Relaxed crystal structures

Ca9Pb3O2 (P-3m1), relaxed in r2SCAN:
{"group": "P-3m1", "cell": {"a": 6.937, "c": 8.5}, "sites": [["Ca", "3e", 0.5, 0, 0], ["Ca", "6i", 0.1709, 0.8291, 0.3271], ["Pb", "1a", 0, 0, 0], ["Pb", "2d", "1/3", "2/3", 0.6667], ["O", "2d", "1/3", "2/3", 0.1637]]}

Sr9Pb3O2 (P-3m1), relaxed in r2SCAN:
{"group": "P-3m1", "cell": {"a": 7.424, "c": 9.101}, "sites": [["Sr", "3e", 0.5, 0, 0], ["Sr", "6i", 0.1711, 0.8289, 0.3266], ["Pb", "1a", 0, 0, 0], ["Pb", "2d", "1/3", "2/3", 0.6677], ["O", "2d", "1/3", "2/3", 0.1626]]}

Ca9Ge3O2 (P-3m1), relaxed in r2SCAN:
{"group": "P-3m1", "cell": {"a": 6.722, "c": 8.236}, "sites": [["Ca", "3e", 0.5, 0, 0], ["Ca", "6i", 0.1693, 0.8307, 0.3292], ["Ge", "1a", 0, 0, 0], ["Ge", "2d", "1/3", "2/3", 0.6673], ["O", "2d", "1/3", "2/3", 0.164]]}

Yb9Sn3O2 (P-3m1), relaxed in r2SCAN:
{"group": "P-3m1", "cell": {"a": 6.789, "c": 8.322}, "sites": [["Yb", "3e", 0.5, 0, 0], ["Yb", "6i", 0.1692, 0.8308, 0.3301], ["Sn", "1a", 0, 0, 0], ["Sn", "2d", "1/3", "2/3", 0.668], ["O", "2d", "1/3", "2/3", 0.1639]]}
